Relaxed crystal structures

TlFeO2 (I-42d), relaxed in r2SCAN+rVV10:
{"group": "I-42d", "cell": {"a": 5.632, "c": 8.115}, "sites": [["Fe", "4a", 0, 0, 0], ["Tl", "4b", 0, 0, 0.5], ["O", "8d", 0.1146, 0.25, 0.125]]}

CuFeS2 (I-42d), relaxed in r2SCAN+rVV10:
{"group": "I-42d", "cell": {"a": 5.242, "c": 10.348}, "sites": [["Fe", "4a", 0, 0, 0], ["Cu", "4b", 0, 0, 0.5], ["S", "8d", 0.2457, 0.25, 0.125]]}

AgFeO2 (R-3m), relaxed in r2SCAN+rVV10:
{"group": "R-3m", "cell": {"a": 3.018, "c": 18.597}, "sites": [["Ag", "3a", 0, 0, 0], ["Fe", "3b", 0, 0, 0.5], ["O", "6c", 0, 0, 0.1118]]}

FeAuSe2 (I-42d), relaxed in r2SCAN+rVV10:
{"group": "I-42d", "cell": {"a": 5.802, "c": 11.002}, "sites": [["Fe", "4a", 0, 0, 0], ["Au", "4b", 0, 0, 0.5], ["Se", "8d", 0.2185, 0.25, 0.125]]}

SrFeO2 (P4/mmm), relaxed in r2SCAN+rVV10:
{"group": "P4/mmm", "cell": {"a": 3.958, "c": 3.461}, "sites": [["Fe", "1a", 0, 0, 0], ["Sr", "1d", 0.5, 0.5, 0.5], ["O", "2f", 0, 0.5, 0]]}

AgFeSe2 (I-42d), relaxed in HSE06:
{"group": "I-42d", "cell": {"a": 5.969, "c": 11.069}, "sites": [["Fe", "4a", 0, 0, 0], ["Ag", "4b", 0, 0, 0.5], ["Se", "8d", 0.2108, 0.25, 0.125]]}

AgFeSe2 (Pna21), relaxed in r2SCAN+rVV10:
{"group": "Pna2_1", "cell": {"a": 6.873, "b": 8.154, "c": 6.757}, "sites": [["Fe", "4a", 0.0726, 0.1242, 0], ["Ag", "4a", 0.0869, 0.6235, 0.0078], ["Se", "4a", 0.0629, 0.1102, 0.3487], ["Se", "4a", 0.1008, 0.6407, 0.3925]]}

AgFeSe2 (Pmc21), relaxed in r2SCAN+rVV10:
{"group": "Pmc2_1", "cell": {"a": 3.909, "b": 7.12, "c": 6.775}, "sites": [["Fe", "2a", 0, 0.3358, 0], ["Ag", "2b", 0.5, 0.818, 0.0191], ["Se", "2a", 0, 0.3672, 0.3459], ["Se", "2b", 0.5, 0.83, 0.4014]]}
